Relaxed surfaces of Mg6SrMnO8 (P4/mmm)

Miller indices refer to the conventional cell with roughly a = 4.4 Å, c = 8.7 Å. A slab's termination, or an adsorbate's site, needn't be the most stable one. Unless it was free, the lattice is the bulk crystal's, which may come from another functional.

A (001) slab (24 Mg, 4 Mn, 32 O and 4 Sr atoms), relaxed in r2SCAN+U with the first 32 atoms held:
64
Lattice="6.3161 0 0 0 6.3161 0 0 0 30.6256" pbc="T T F"
O 3.158 0 11.883
Mg 1.579 1.579 11.948
Mg 4.737 1.579 11.948
O 0 3.158 11.883
Mg 1.579 4.737 11.948
Mg 4.737 4.737 11.948
O 0 0 12.015
O 3.158 3.158 12.015
Mg 0 0 14.214
Sr 3.158 0 14.214
O 1.579 1.579 14.214
O 4.737 1.579 14.214
Sr 0 3.158 14.214
Mg 3.158 3.158 14.214
O 1.579 4.737 14.214
O 4.737 4.737 14.214
O 0 0 16.412
O 3.158 3.158 16.412
O 3.158 0 16.545
Mg 1.579 1.579 16.479
Mg 4.737 1.579 16.479
O 0 3.158 16.545
Mg 1.579 4.737 16.479
Mg 4.737 4.737 16.479
Mg 0 0 18.57
Mn 3.158 0 18.57
O 1.579 1.579 18.57
O 4.737 1.579 18.57
Mn 0 3.158 18.57
Mg 3.158 3.158 18.57
O 1.579 4.737 18.57
O 4.737 4.737 18.57
O 3.158 0 7.688
O 0 3.158 7.688
O 0 0 7.833
Mg 1.579 1.579 7.838
Mg 4.737 1.579 7.838
O 3.158 3.158 7.833
Mg 1.579 4.737 7.838
Mg 4.737 4.737 7.838
Mn 3.158 0 9.819
Mn 0 3.158 9.819
Mg 0 0 9.89
O 1.579 1.579 9.884
O 4.737 1.579 9.884
Mg 3.158 3.158 9.89
O 1.579 4.737 9.884
O 4.737 4.737 9.884
O 0 0 20.594
O 3.158 0 20.617
O 0 3.158 20.617
O 3.158 3.158 20.594
Mg 1.579 1.579 20.653
Mg 4.737 1.579 20.653
Mg 1.579 4.737 20.653
Mg 4.737 4.737 20.653
Mg 0 0 22.543
Mg 3.158 3.158 22.543
O 1.579 1.579 22.715
O 4.737 1.579 22.715
O 1.579 4.737 22.715
O 4.737 4.737 22.715
Sr 3.158 0 23.433
Sr 0 3.158 23.433

A (112) slab (24 Mg, 4 Mn, 32 O and 4 Sr atoms), relaxed in r2SCAN+U with the first 24 atoms held:
64
Lattice="6.3161 0 0 0 10.7607 0 0 0 25.6513" pbc="T T F"
Mg 1.579 2.439 11.496
Mg 4.737 2.439 11.496
Sr 0 5.2 11.547
Mg 3.158 5.2 11.547
Mg 0 10.58 11.547
Mn 3.158 10.58 11.547
Mg 1.579 7.961 11.599
Mg 4.737 7.961 11.599
O 3.158 1.459 12.736
O 0 1.566 12.814
O 1.579 4.273 12.826
O 4.737 4.273 12.826
O 3.158 6.98 12.838
O 1.579 9.653 12.826
O 4.737 9.653 12.826
O 0 7.087 12.915
Mg 1.579 0.585 14.053
Mg 4.737 0.585 14.053
Mg 0 3.346 14.104
Sr 3.158 3.346 14.104
Mn 0 8.727 14.104
Mg 3.158 8.727 14.104
Mg 1.579 6.107 14.156
Mg 4.737 6.107 14.156
O 4.969 7.97 7.96
O 4.46 2.579 8.097
O 0.453 5.177 8.129
O 0.254 10.518 8.121
Sr 3.015 7.026 8.4
Mn 6.094 1.53 8.704
Mg 5.194 4.191 8.813
Mg 6.083 6.803 8.926
Mg 5.085 9.559 8.976
Mg 3.278 1.727 9.311
Mg 1.612 4.34 9.363
Mg 1.488 9.841 9.366
O 4.597 5.886 9.992
O 0.092 3.177 10.201
O 3.076 8.886 10.161
O 4.757 0.675 10.304
O 1.719 0.783 10.302
O 3.034 3.377 10.446
O 1.773 6.184 10.352
O 0.036 8.789 10.462
O 6.192 5.169 15.205
O 3.194 10.517 15.189
O 4.93 2.362 15.3
O 4.877 7.763 15.349
O 1.599 7.871 15.347
O 3.25 5.369 15.45
O 6.233 10.42 15.49
O 1.439 2.66 15.659
Mg 4.77 4.207 16.288
Mg 0.12 6.819 16.341
Mg 4.646 9.466 16.286
Mg 2.926 1.743 16.724
Mg 1.926 9.748 16.675
Mg 2.035 4.355 16.838
Mn 2.935 7.016 16.947
Sr 6.173 1.52 17.251
O 3.61 3.37 17.522
O 3.412 8.788 17.531
O 1.301 5.968 17.554
O 1.812 0.576 17.691

A (201) slab (60 Mg, 10 Mn, 80 O and 10 Sr atoms), relaxed in r2SCAN+U with the first 56 atoms held:
160
Lattice="8.9323 0 0 4.4661 17.9874 0 0 0 26.2157" pbc="T T F"
O 2.233 5.627 11.448
O 6.699 5.627 11.448
Mg 4.466 5.69 11.464
Mg 8.932 5.69 11.464
O 4.466 14.749 11.48
Mg 6.699 14.684 11.464
O 8.932 14.749 11.48
Mg 11.165 14.684 11.464
Sr 2.233 7.885 12.026
O 4.466 7.885 12.026
Sr 6.699 7.885 12.026
O 8.932 7.885 12.026
Mg 4.466 16.879 12.026
O 6.699 16.879 12.026
Mg 8.932 16.879 12.026
O 11.165 16.879 12.026
O 4.466 1.021 12.572
O 8.932 1.021 12.572
Mg 2.233 1.086 12.589
Mg 6.699 1.086 12.589
Mg 4.466 10.08 12.589
O 6.699 10.143 12.605
Mg 8.932 10.08 12.589
O 11.165 10.143 12.605
O 2.233 3.111 13.108
Mg 4.466 3.111 13.108
O 6.699 3.111 13.108
Mg 8.932 3.111 13.108
O 4.466 12.104 13.108
Mn 6.699 12.104 13.108
O 8.932 12.104 13.108
Mn 11.165 12.104 13.108
Mg 2.233 5.136 13.627
Mg 6.699 5.136 13.627
O 4.466 5.201 13.644
O 8.932 5.201 13.644
Mg 4.466 14.129 13.627
O 6.699 14.066 13.611
Mg 8.932 14.129 13.627
O 11.165 14.066 13.611
O 2.233 7.33 14.189
Mg 4.466 7.33 14.189
O 6.699 7.33 14.189
Mg 8.932 7.33 14.189
O 4.466 16.324 14.189
Sr 6.699 16.324 14.189
O 8.932 16.324 14.189
Sr 11.165 16.324 14.189
O 4.466 9.46 14.735
O 8.932 9.46 14.735
Mg 4.466 0.531 14.752
Mg 8.932 0.531 14.752
O 2.233 0.595 14.768
O 6.699 0.595 14.768
Mg 6.699 9.525 14.752
Mg 11.165 9.525 14.752
O 2.233 0.718 7.442
O 6.699 0.718 7.442
Mg 4.466 0.57 7.64
Mg 8.932 0.57 7.64
Mg 2.233 2.37 8.433
Mg 6.699 2.37 8.433
O 6.699 11.156 8.408
O 11.165 11.156 8.408
Mg 4.466 11.244 8.528
Mg 8.932 11.244 8.528
O 4.466 2.317 8.587
O 8.932 2.317 8.587
O 2.233 4.326 8.823
O 6.699 4.326 8.823
Mn 6.699 13.111 8.889
Mn 11.165 13.111 8.889
Mg 4.466 4.286 8.994
Mg 8.932 4.286 8.994
O 4.466 13.115 9.025
O 8.932 13.115 9.025
O 4.466 17.108 9.092
O 8.932 17.108 9.092
Mg 2.233 6.274 9.423
Mg 6.699 6.274 9.423
Mg 4.466 15.077 9.406
Mg 8.932 15.077 9.406
O 4.466 6.249 9.503
O 8.932 6.249 9.503
O 6.699 15.016 9.478
O 11.165 15.016 9.478
Sr 6.699 17.372 9.494
Sr 11.165 17.372 9.494
O 2.233 8.314 9.664
O 6.699 8.314 9.664
Mg 4.466 8.278 9.937
Mg 8.932 8.278 9.937
Mg 6.699 10.458 10.297
Mg 11.165 10.458 10.297
O 4.466 10.394 10.392
O 8.932 10.394 10.392
O 2.233 1.64 10.539
O 6.699 1.64 10.539
Mg 4.466 1.769 10.532
Mg 8.932 1.769 10.532
Mn 2.233 3.669 10.987
Mn 6.699 3.669 10.987
Mg 4.466 12.63 11.035
O 6.699 12.581 11.006
Mg 8.932 12.63 11.035
O 11.165 12.581 11.006
O 4.466 3.687 11.084
O 8.932 3.687 11.084
Mn 2.233 2.588 15.157
O 4.466 2.577 15.151
Mn 6.699 2.588 15.157
O 8.932 2.577 15.151
Mg 4.466 11.57 15.16
O 6.699 11.56 15.217
Mg 8.932 11.57 15.16
O 11.165 11.56 15.217
Mg 6.699 13.573 15.718
Mg 11.165 13.573 15.718
O 4.466 13.671 15.653
O 8.932 13.671 15.653
O 2.233 4.585 15.796
O 6.699 4.585 15.796
Mg 4.466 4.698 15.757
Mg 8.932 4.698 15.757
O 4.466 6.95 16.21
O 8.932 6.95 16.21
Mg 4.466 15.891 16.564
Mg 8.932 15.891 16.564
O 6.699 15.991 16.648
O 11.165 15.991 16.648
Mg 2.233 0.018 16.727
O 4.466 0.016 16.725
Mg 6.699 0.018 16.727
O 8.932 0.016 16.725
Mg 4.466 9.102 16.657
Mg 8.932 9.102 16.657
Sr 2.233 6.812 16.781
Sr 6.699 6.812 16.781
O 6.699 9.126 16.807
O 11.165 9.126 16.807
Mg 4.466 1.976 17.184
Mg 8.932 1.976 17.184
O 4.466 11.077 17.202
O 8.932 11.077 17.202
Mn 6.699 11.07 17.333
Mn 11.165 11.07 17.333
O 2.233 1.874 17.419
O 6.699 1.874 17.419
Mg 2.233 3.756 17.649
Mg 6.699 3.756 17.649
Mg 4.466 13.076 17.601
Mg 8.932 13.076 17.601
O 4.466 3.936 17.71
O 8.932 3.936 17.71
O 6.699 13.046 17.71
O 11.165 13.046 17.71
O 4.466 14.905 18.361
O 8.932 14.905 18.361
Sr 6.699 15.099 18.888
Sr 11.165 15.099 18.888
